Computed properties of Fe7Pb (I4/mmm)

Fe7Pb was derived from Fe7Si (I4/mmm; itself a constructed crystal) by replacing Si by Pb.

We optimised the atoms and lattice with plane-wave PBEsol in VASP, keeping the symmetry. We then ran r2SCAN (GPAW) and SCAN+rVV10 (VASP) on the result. For comparison we relaxed it with the machine-learned potential PET-OMat-S.

Computing times, on virtual CPUs of a shared Intel Xeon server
Method | k-points | One run
PBEsol (VASP) | 10×10×10 | not given
r2SCAN (GPAW) | 10×10×10 | 18 min on 8 CPUs
SCAN+rVV10 (VASP) | 10×10×10 | not given
PET-OMat-S | n/a | under 1 s on 1 CPU
PBEsol+DMFT (w2dynamics) | 10×10×10 | not given
One run is the wall time to compute the 8-atom cell from scratch, at fixed geometry with those k-points, plus any analysis of its bands, orbitals and charges, which differs between methods. DMFT's k-points and times are for primitive cells, which can have fewer atoms, and one run covers its bands and all the iterations of its loop.

SCAN+rVV10 is the meta-GGA SCAN with nonlocal correlation for dispersion forces. The density of states is a broadened average over interpolated bands, and can be 20% or more from the value at the Fermi level itself. Bulk Fe7Pb was computed with parallel spins. At its relaxed geometry under PBEsol, the lower of two antiparallel starts ends about 60 meV per magnetic atom higher, and no other order was tried.

The crystal is tetragonal (I4/mmm). Its primitive cell in extended XYZ format, in Å:
8
Lattice="0 -4.0315 0 -4.0315 0 0 2.0157 -2.0157 -6.1231" pbc="T T T"
Pb -2.016 -2.016 0
Fe 0 0 0
Fe -2.016 -2.016 -3.071
Fe 0 -4.031 -3.052
Fe -2.016 -4.031 -4.421
Fe 0 -2.016 -1.702
Fe 0 -2.016 -4.421
Fe -2.016 -4.031 -1.702

At 0 K, PET-OMat-S finds no imaginary vibration in a supercell of 64 atoms. In PBEsol it is unstable against its elements.

Property | Method and value
Formation energy (eV/atom) | PBEsol gives 0.205, PET-OMat-S gives 0.215
Spin moment per atom (μB) | PBEsol gives 2.03, r2SCAN gives 2.25, SCAN+rVV10 gives 2.24
Volume per atom (Å³) | PBEsol gives 12.44, PET-OMat-S gives 13.06
Bulk modulus (GPa) | PET-OMat-S gives 120
Density of states at E_F (states/eV per atom) | PBEsol gives 0.75, r2SCAN gives 0.53, SCAN+rVV10 gives 0.54

It has no band gap in PBEsol, and the states at the Fermi level are mainly Fe d. Dynamical mean-field theory (PBEsol+DMFT in w2dynamics; U = 6.6 eV and J = 0.82 eV on Fe d) describes the paramagnet at 600 K. Such results depend on U and J. The paramagnet is a bad metal, in which d electrons of Fe scatter too strongly to form quasiparticles, so it has no mass enhancement. It has unscreened d moments of up to 2.4 μB.